Relaxed structures: Pm-3m KMgF3(110) on Fm-3m HfO2(110)

3 cells of KMgF3(110) on 4 of HfO2(110), with [1-11] along [1-10]; the film is strained by +4.1% and +4.1% in the plane and −2.3% along its normal. The learned potential PET-MAD placed the film on the substrate, for up to three pairs of terminations. DFT then relaxed up to 6 Å on each side of the interface, with the rest of the substrate held and the rest of the film rigid, and the same atoms of each slab alone.

The interface (63 F, 44 Hf, 21 K, 21 Mg and 88 O atoms), relaxed in r2SCAN+rVV10:
237
Lattice="7.1247 0 0 0 10.0759 0 0 0 51.84" pbc="T T F"
O 1.782 1.212 6.71
O 5.344 1.212 6.71
O 1.782 3.824 6.707
O 5.344 3.824 6.707
O 1.782 6.25 6.71
O 5.344 6.25 6.71
O 1.782 8.862 6.707
O 5.344 8.862 6.707
Hf 0.001 5.034 6.965
Hf 3.563 5.034 6.965
Hf 0.001 10.072 6.965
Hf 3.563 10.072 6.965
Hf 1.783 2.517 8.362
Hf 5.345 2.517 8.362
Hf 1.783 7.554 8.362
Hf 5.345 7.554 8.362
O 0.001 1.262 8.534
O 3.563 1.262 8.534
O 0.002 3.763 8.533
O 3.564 3.763 8.533
O 0.001 6.3 8.534
O 3.563 6.3 8.534
O 0.002 8.801 8.533
O 3.564 8.801 8.533
O 1.782 1.262 10.314
O 5.344 1.262 10.314
O 1.782 3.783 10.314
O 5.344 3.783 10.314
O 1.782 6.3 10.314
O 5.344 6.3 10.314
O 1.782 8.821 10.314
O 5.344 8.821 10.314
Hf 3.561 0 10.386
Hf 7.124 0 10.386
Hf 3.561 5.038 10.386
Hf 7.124 5.038 10.386
O 0 1.259 12.1
O 3.562 1.259 12.1
Hf 1.781 2.519 12.1
Hf 5.343 2.519 12.1
O 0 3.779 12.1
O 3.562 3.779 12.1
O 0 6.297 12.1
O 3.562 6.297 12.1
Hf 1.781 7.557 12.1
Hf 5.343 7.557 12.1
O 0 8.816 12.1
O 3.562 8.816 12.1
Hf 0 0 13.881
Hf 3.562 0 13.881
O 1.781 1.259 13.881
O 5.343 1.259 13.881
O 1.781 3.779 13.881
O 5.343 3.779 13.881
Hf 0 5.038 13.881
Hf 3.562 5.038 13.881
O 1.781 6.297 13.881
O 5.343 6.297 13.881
O 1.781 8.816 13.881
O 5.343 8.816 13.881
O 0 1.259 15.662
O 3.562 1.259 15.662
Hf 1.781 2.519 15.662
Hf 5.343 2.519 15.662
O 0 3.779 15.662
O 3.562 3.779 15.662
O 0 6.297 15.662
O 3.562 6.297 15.662
Hf 1.781 7.557 15.662
Hf 5.343 7.557 15.662
O 0 8.816 15.662
O 3.562 8.816 15.662
Hf 0 0 17.443
Hf 3.562 0 17.443
O 1.781 1.259 17.443
O 5.343 1.259 17.443
O 1.781 3.779 17.443
O 5.343 3.779 17.443
Hf 0 5.038 17.443
Hf 3.562 5.038 17.443
O 1.781 6.297 17.443
O 5.343 6.297 17.443
O 1.781 8.816 17.443
O 5.343 8.816 17.443
O 0 1.259 19.224
O 3.562 1.259 19.224
Hf 1.781 2.519 19.224
Hf 5.343 2.519 19.224
O 0 3.779 19.224
O 3.562 3.779 19.224
O 0 6.297 19.224
O 3.562 6.297 19.224
Hf 1.781 7.557 19.224
Hf 5.343 7.557 19.224
O 0 8.816 19.224
O 3.562 8.816 19.224
O 5.342 1.04 20.808
O 5.328 6.101 20.863
Hf 3.625 10.043 20.944
O 1.769 3.669 20.971
Hf 3.563 5.041 21.012
Hf 7.099 5.057 21.029
O 1.773 8.701 20.961
Hf 7.088 10.047 20.953
O 1.822 1.134 21.067
O 1.771 6.19 21.122
O 5.381 8.639 21.082
O 5.324 3.627 21.191
O 7.025 1.399 22.659
Hf 1.786 2.439 22.705
O 3.723 1.399 22.769
O 3.682 6.401 22.814
O 6.946 6.379 22.825
O 0.107 8.933 22.823
O 3.514 8.934 22.759
Hf 1.806 7.696 22.873
O 0.186 3.868 23.004
O 3.298 3.898 23.018
Hf 5.341 7.68 23.024
Hf 5.363 2.699 23.133
Hf 3.592 0.149 24.424
Hf 0.045 0.186 24.391
O 1.789 1.418 24.497
Hf 3.472 5.256 24.541
O 1.722 6.378 24.452
O 5.352 9.066 24.474
Hf 7.113 5.164 24.578
O 5.529 1.441 24.711
O 5.267 4.048 24.666
O 1.917 8.983 24.651
O 5.222 6.522 24.876
O 1.517 4.154 25.529
F 3.966 0.426 26.448
F 0.034 9.838 26.406
F 3.476 5.695 26.624
F 6.75 5.549 26.701
K 1.428 7.542 26.811
Mg 5.128 6.71 26.92
K 4.677 3.439 27.408
Mg 0.94 3.722 27.382
F 6.889 2.161 27.52
Mg 5.711 0.269 27.593
F 5.157 8.467 27.551
K 1.977 0.564 27.82
F 2.385 3.02 28.571
F 4.919 6.042 28.734
F 4.563 1.2 28.885
F 0.178 4.529 28.987
F 2.286 8.23 28.981
F 6.955 9.807 29.054
F 4.727 3.731 30.203
Mg 5.982 5.434 30.229
K 2.406 5.587 30.192
K 4.631 8.699 30.212
Mg 3.492 2.138 30.28
K 7.01 2.126 30.321
F 7.085 7.131 30.309
Mg 1.052 8.841 30.324
F 2.215 0.58 30.363
F 4.676 1.296 31.644
F 2.301 3.056 31.562
F 4.666 6.297 31.571
F 7.031 4.618 31.678
F 2.302 8.012 31.67
F 7.047 9.654 31.705
K 2.309 0.439 33.015
Mg 5.871 0.439 33.015
F 7.059 2.119 33.015
Mg 1.121 3.798 33.015
K 4.684 3.798 33.015
F 2.309 5.478 33.015
Mg 3.496 7.157 33.015
K 7.059 7.157 33.015
F 4.684 8.836 33.015
F 4.684 1.279 34.379
F 2.309 2.958 34.379
F 7.059 4.638 34.379
F 4.684 6.317 34.379
F 2.309 7.996 34.379
F 7.059 9.676 34.379
F 2.309 0.439 35.743
Mg 3.496 2.119 35.743
K 7.059 2.119 35.743
F 4.684 3.798 35.743
K 2.309 5.478 35.743
Mg 5.871 5.478 35.743
F 7.059 7.157 35.743
Mg 1.121 8.836 35.743
K 4.684 8.836 35.743
F 4.684 1.279 37.107
F 2.309 2.958 37.107
F 7.059 4.638 37.107
F 4.684 6.317 37.107
F 2.309 7.996 37.107
F 7.059 9.676 37.107
K 2.309 0.439 38.471
Mg 5.871 0.439 38.471
F 7.059 2.119 38.471
Mg 1.121 3.798 38.471
K 4.684 3.798 38.471
F 2.309 5.478 38.471
Mg 3.496 7.157 38.471
K 7.059 7.157 38.471
F 4.684 8.836 38.471
F 4.684 1.279 39.835
F 2.309 2.958 39.835
F 7.059 4.638 39.835
F 4.684 6.317 39.835
F 2.309 7.996 39.835
F 7.059 9.676 39.835
F 2.321 0.432 41.221
Mg 3.485 2.129 41.227
K 7.022 2.147 41.183
F 4.695 3.791 41.221
K 2.272 5.505 41.183
Mg 5.859 5.487 41.227
F 7.07 7.15 41.221
Mg 1.11 8.846 41.227
K 4.647 8.864 41.183
F 2.217 3.023 42.436
F 4.592 6.382 42.436
F 6.967 9.74 42.436
F 4.553 1.373 42.767
F 6.928 4.732 42.767
F 2.178 8.091 42.767
Mg 5.904 0.417 43.847
Mg 1.154 3.776 43.847
Mg 3.529 7.135 43.847
F 6.9 2.235 43.908
F 2.15 5.594 43.908
F 4.525 8.953 43.908
K 2.133 0.567 44.153
K 4.508 3.925 44.153
K 6.883 7.284 44.153
F 2.261 2.994 45.131
F 4.636 6.353 45.131
F 7.011 9.712 45.131

The strained slab of Pm-3m KMgF3(110) alone (63 F, 21 K and 21 Mg atoms), relaxed in r2SCAN+rVV10:
105
Lattice="7.1247 0 0 0 10.0759 0 0 0 32" pbc="T T F"
F 2.263 2.991 6.631
F 4.636 6.348 6.63
F 7.013 9.707 6.631
K 2.119 0.575 7.576
K 4.496 3.93 7.572
K 6.868 7.289 7.569
F 6.896 2.232 7.847
F 2.145 5.591 7.848
F 4.521 8.949 7.847
Mg 5.894 0.421 7.894
Mg 1.144 3.781 7.895
Mg 3.518 7.139 7.894
F 4.523 1.391 8.937
F 6.897 4.749 8.936
F 2.149 8.109 8.938
F 2.182 3.045 9.336
F 4.557 6.404 9.335
F 6.932 9.763 9.336
F 2.31 0.437 10.509
Mg 3.48 2.128 10.501
F 4.685 3.795 10.509
Mg 5.855 5.487 10.501
F 7.06 7.153 10.509
Mg 1.105 8.845 10.501
K 7.027 2.137 10.559
K 2.28 5.496 10.561
K 4.654 8.855 10.561
F 4.72 1.251 11.823
F 7.095 4.61 11.823
F 2.345 7.969 11.824
F 2.349 2.928 11.958
F 4.724 6.286 11.957
F 7.099 9.645 11.957
K 2.306 0.439 13.265
Mg 5.868 0.439 13.265
F 7.056 2.118 13.265
Mg 1.119 3.798 13.265
K 4.681 3.798 13.265
F 2.306 5.477 13.265
Mg 3.493 7.156 13.265
K 7.056 7.156 13.265
F 4.681 8.835 13.265
F 4.681 1.279 14.629
F 2.306 2.958 14.629
F 7.056 4.637 14.629
F 4.681 6.316 14.629
F 2.306 7.996 14.629
F 7.056 9.675 14.629
F 2.306 0.439 15.993
Mg 3.493 2.118 15.993
K 7.056 2.118 15.993
F 4.681 3.798 15.993
K 2.306 5.477 15.993
Mg 5.868 5.477 15.993
F 7.056 7.156 15.993
Mg 1.119 8.835 15.993
K 4.681 8.835 15.993
F 4.681 1.279 17.358
F 2.306 2.958 17.358
F 7.056 4.637 17.358
F 4.681 6.316 17.358
F 2.306 7.996 17.358
F 7.056 9.675 17.358
K 2.306 0.439 18.721
Mg 5.868 0.439 18.721
F 7.056 2.118 18.721
Mg 1.119 3.798 18.721
K 4.681 3.798 18.721
F 2.306 5.477 18.721
Mg 3.493 7.156 18.721
K 7.056 7.156 18.721
F 4.681 8.835 18.721
F 4.681 1.279 20.086
F 2.306 2.958 20.086
F 7.056 4.637 20.086
F 4.681 6.316 20.086
F 2.306 7.996 20.086
F 7.056 9.675 20.086
K 7.019 2.146 21.433
K 2.269 5.505 21.433
K 4.644 8.864 21.433
F 2.317 0.432 21.471
Mg 3.482 2.128 21.477
F 4.692 3.79 21.471
Mg 5.856 5.487 21.477
F 7.067 7.149 21.471
Mg 1.107 8.845 21.477
F 2.214 3.022 22.687
F 4.589 6.381 22.687
F 6.964 9.74 22.687
F 4.55 1.373 23.017
F 6.925 4.731 23.017
F 2.175 8.09 23.017
Mg 5.901 0.417 24.098
Mg 1.151 3.775 24.098
Mg 3.526 7.134 24.098
F 6.897 2.235 24.158
F 2.147 5.593 24.158
F 4.522 8.952 24.158
K 2.13 0.566 24.404
K 4.505 3.925 24.404
K 6.88 7.283 24.404
F 2.258 2.994 25.382
F 4.633 6.353 25.382
F 7.008 9.711 25.382
